Relaxed surfaces of AlSn3Nb4Mn8 (Pm-3m)

Miller indices refer to the conventional cell with roughly a = 6.3 Å. A slab's termination, or an adsorbate's site, needn't be the most stable one. Unless it was free, the lattice is the bulk crystal's, which may come from another functional.

A (100) slab (2 Al, 16 Mn, 8 Nb and 6 Sn atoms, net moment 45.9 μB), relaxed in r2SCAN+rVV10 with the first 16 atoms held:
32
Lattice="6.3563 0 0 0 6.3563 0 0 0 25.8626" pbc="T T F"
Mn 1.548 1.548 10.486
Mn 4.808 1.548 10.486
Mn 1.548 4.808 10.486
Mn 4.808 4.808 10.486
Nb 0 0 12.116
Sn 3.178 0 12.116
Sn 0 3.178 12.116
Nb 3.178 3.178 12.116
Mn 1.548 1.548 13.746
Mn 4.808 1.548 13.746
Mn 1.548 4.808 13.746
Mn 4.808 4.808 13.746
Al 0 0 15.294
Nb 3.178 0 15.294
Nb 0 3.178 15.294
Sn 3.178 3.178 15.294
Mn 1.494 1.494 7.323
Mn 4.862 1.494 7.323
Mn 1.494 4.862 7.323
Mn 4.862 4.862 7.323
Nb 3.178 0 8.916
Nb 0 3.178 8.916
Sn 3.178 3.178 8.878
Al 0 0 8.983
Mn 1.54 1.54 16.876
Mn 4.816 1.54 16.876
Mn 1.54 4.816 16.876
Mn 4.816 4.816 16.876
Nb 0 0 18.383
Nb 3.178 3.178 18.36
Sn 3.178 0 18.53
Sn 0 3.178 18.53

A (110) slab (3 Al, 24 Mn, 12 Nb and 9 Sn atoms, net moment 68.9 μB), relaxed in r2SCAN+rVV10 with the first 16 atoms held:
48
Lattice="6.3563 0 0 0 8.9892 0 0 0 26.0746" pbc="T T F"
Nb 0 2.247 11.943
Sn 3.178 2.247 11.943
Mn 1.548 4.495 11.885
Mn 4.808 4.495 11.885
Nb 0 6.742 11.943
Sn 3.178 6.742 11.943
Mn 1.548 0 12.001
Mn 4.808 0 12.001
Al 0 0 14.19
Nb 3.178 0 14.19
Mn 1.548 2.189 14.19
Mn 4.808 2.189 14.19
Sn 0 4.495 14.19
Nb 3.178 4.495 14.19
Mn 1.548 6.8 14.19
Mn 4.808 6.8 14.19
Mn 1.514 0 7.398
Mn 4.842 0 7.398
Sn 3.178 2.262 7.362
Sn 3.178 6.728 7.362
Nb 0 2.276 7.514
Mn 1.461 4.495 7.52
Mn 4.895 4.495 7.52
Nb 0 6.714 7.514
Sn 0 0 9.746
Nb 3.178 0 9.69
Mn 1.535 2.305 9.667
Mn 4.822 2.305 9.667
Al 0 4.495 9.749
Nb 3.178 4.495 9.683
Mn 1.535 6.684 9.667
Mn 4.822 6.684 9.667
Mn 1.531 0 16.406
Mn 4.825 0 16.406
Sn 3.178 2.22 16.394
Sn 3.178 6.769 16.394
Nb 0 2.258 16.46
Mn 1.629 4.495 16.482
Mn 4.727 4.495 16.482
Nb 0 6.731 16.46
Nb 3.178 0 18.577
Al 0 4.495 18.554
Nb 3.178 4.495 18.645
Sn 0 0 18.786
Mn 1.636 2.294 18.754
Mn 4.721 2.294 18.754
Mn 1.636 6.695 18.754
Mn 4.721 6.695 18.754

A (210) slab (4 Al, 32 Mn, 16 Nb and 12 Sn atoms, net moment 92.8 μB), relaxed in r2SCAN+rVV10 with the first 24 atoms held:
64
Lattice="6.3563 0 0 0 14.2132 0 0 0 26.8062" pbc="T T F"
Nb 0 4.264 11.654
Sn 3.178 4.264 11.654
Al 0 11.371 11.654
Nb 3.178 11.371 11.654
Mn 1.548 13.448 12.346
Mn 4.808 13.448 12.346
Mn 1.548 6.378 12.42
Mn 4.808 6.378 12.42
Sn 0 1.421 13.075
Nb 3.178 1.421 13.075
Nb 0 8.528 13.075
Sn 3.178 8.528 13.075
Mn 1.548 10.678 13.731
Mn 4.808 10.678 13.731
Mn 1.548 3.608 13.804
Mn 4.808 3.608 13.804
Al 0 5.685 14.497
Nb 3.178 5.685 14.497
Nb 0 12.792 14.497
Sn 3.178 12.792 14.497
Mn 1.548 7.762 15.189
Mn 4.808 7.762 15.189
Mn 1.548 0.692 15.262
Mn 4.808 0.692 15.262
Sn 0 12.631 7.381
Nb 3.178 12.633 7.577
Mn 1.644 0.621 8.05
Mn 4.713 0.621 8.05
Nb 3.178 2.787 8.817
Sn 3.178 9.843 8.783
Al 0 2.745 8.915
Nb 0 9.98 8.889
Mn 1.642 4.926 9.428
Mn 4.714 4.926 9.428
Mn 1.547 12.006 9.586
Mn 4.809 12.006 9.586
Sn 0 7.127 10.149
Nb 0 14.206 10.232
Nb 3.178 7.131 10.262
Sn 3.178 14.143 10.28
Mn 1.631 2.127 10.879
Mn 4.725 2.127 10.879
Mn 1.527 9.317 10.943
Mn 4.829 9.317 10.943
Nb 0 2.808 15.928
Sn 3.178 2.863 15.944
Sn 0 9.956 15.879
Nb 3.178 9.959 15.942
Mn 1.446 4.955 16.631
Mn 4.91 4.955 16.631
Mn 1.539 12.116 16.662
Mn 4.818 12.116 16.662
Al 0 -0.001 17.259
Nb 3.178 0.023 17.319
Nb 0 7.119 17.264
Sn 3.178 7.056 17.409
Mn 1.516 2.08 18.092
Mn 4.841 2.08 18.092
Mn 1.528 9.246 18.131
Mn 4.829 9.246 18.131
Nb 0 11.505 18.689
Sn 3.178 11.417 18.872
Mn 1.501 13.68 19.392
Mn 4.855 13.68 19.392

A (310) slab (6 Al, 48 Mn, 24 Nb and 18 Sn atoms, net moment 138.4 μB), relaxed in r2SCAN+rVV10 with the first 40 atoms held:
96
Lattice="6.3563 0 0 0 20.1005 0 0 0 28.8244" pbc="T T F"
Mn 1.548 15.101 12.337
Mn 4.808 15.101 12.337
Sn 0 0 12.389
Nb 3.178 0 12.389
Mn 1.548 4.999 12.441
Mn 4.808 4.999 12.441
Al 0 10.05 12.389
Nb 3.178 10.05 12.389
Mn 1.548 2.062 13.42
Mn 4.808 2.062 13.42
Nb 0 7.035 13.394
Sn 3.178 7.035 13.394
Mn 1.548 12.008 13.368
Mn 4.808 12.008 13.368
Nb 0 17.085 13.394
Sn 3.178 17.085 13.394
Mn 1.548 9.071 14.347
Mn 4.808 9.071 14.347
Al 0 4.02 14.399
Nb 3.178 4.02 14.399
Sn 0 14.07 14.399
Nb 3.178 14.07 14.399
Mn 1.548 19.07 14.451
Mn 4.808 19.07 14.451
Nb 0 1.005 15.404
Sn 3.178 1.005 15.404
Mn 1.548 5.978 15.378
Mn 4.808 5.978 15.378
Nb 0 11.055 15.404
Sn 3.178 11.055 15.404
Mn 1.548 16.132 15.43
Mn 4.808 16.132 15.43
Mn 1.548 3.041 16.357
Mn 4.808 3.041 16.357
Sn 0 8.04 16.409
Nb 3.178 8.04 16.409
Al 0 18.09 16.409
Nb 3.178 18.09 16.409
Mn 1.548 13.039 16.461
Mn 4.808 13.039 16.461
Mn 1.522 20.062 7.397
Mn 4.834 20.062 7.397
Nb 3.178 1.908 8.409
Mn 1.481 16.962 8.386
Mn 4.875 16.962 8.386
Al 0 1.925 8.492
Mn 1.65 4.007 9.263
Mn 4.706 4.007 9.263
Mn 1.495 14.146 9.328
Mn 4.862 14.146 9.328
Sn 3.178 18.979 9.362
Nb 0 19.062 9.399
Mn 1.648 0.999 10.35
Mn 4.708 0.999 10.35
Sn 0 6.075 10.311
Mn 1.488 10.975 10.373
Mn 4.868 10.975 10.373
Al 0 16.092 10.442
Nb 3.178 16.061 10.374
Nb 3.178 5.99 10.47
Nb 0 3.003 11.334
Mn 1.608 8.157 11.316
Mn 4.748 8.157 11.316
Sn 3.178 13.045 11.327
Sn 3.178 3.015 11.427
Nb 0 13.059 11.368
Mn 1.547 18.04 11.389
Mn 4.809 18.04 11.389
Nb 0 4.978 17.409
Nb 0 15.1 17.372
Sn 3.178 15.091 17.384
Mn 1.539 20.054 17.414
Mn 4.818 20.054 17.414
Sn 3.178 4.979 17.5
Mn 1.511 10.11 17.482
Mn 4.845 10.11 17.482
Nb 3.178 1.948 18.306
Al 0 12.137 18.379
Nb 3.178 12.091 18.413
Mn 1.551 17.153 18.372
Mn 4.806 17.153 18.372
Sn 0 2.037 18.462
Mn 1.514 7.036 18.493
Mn 4.842 7.036 18.493
Nb 0 19.099 19.325
Nb 0 9.149 19.405
Mn 1.518 14.115 19.362
Mn 4.839 14.115 19.362
Sn 3.178 9.1 19.512
Sn 3.178 19.138 19.469
Nb 3.178 16.095 20.304
Mn 1.46 11.247 20.421
Mn 4.896 11.247 20.421
Sn 0 16.218 20.456
Nb 0 13.278 21.277
Sn 3.178 13.27 21.413
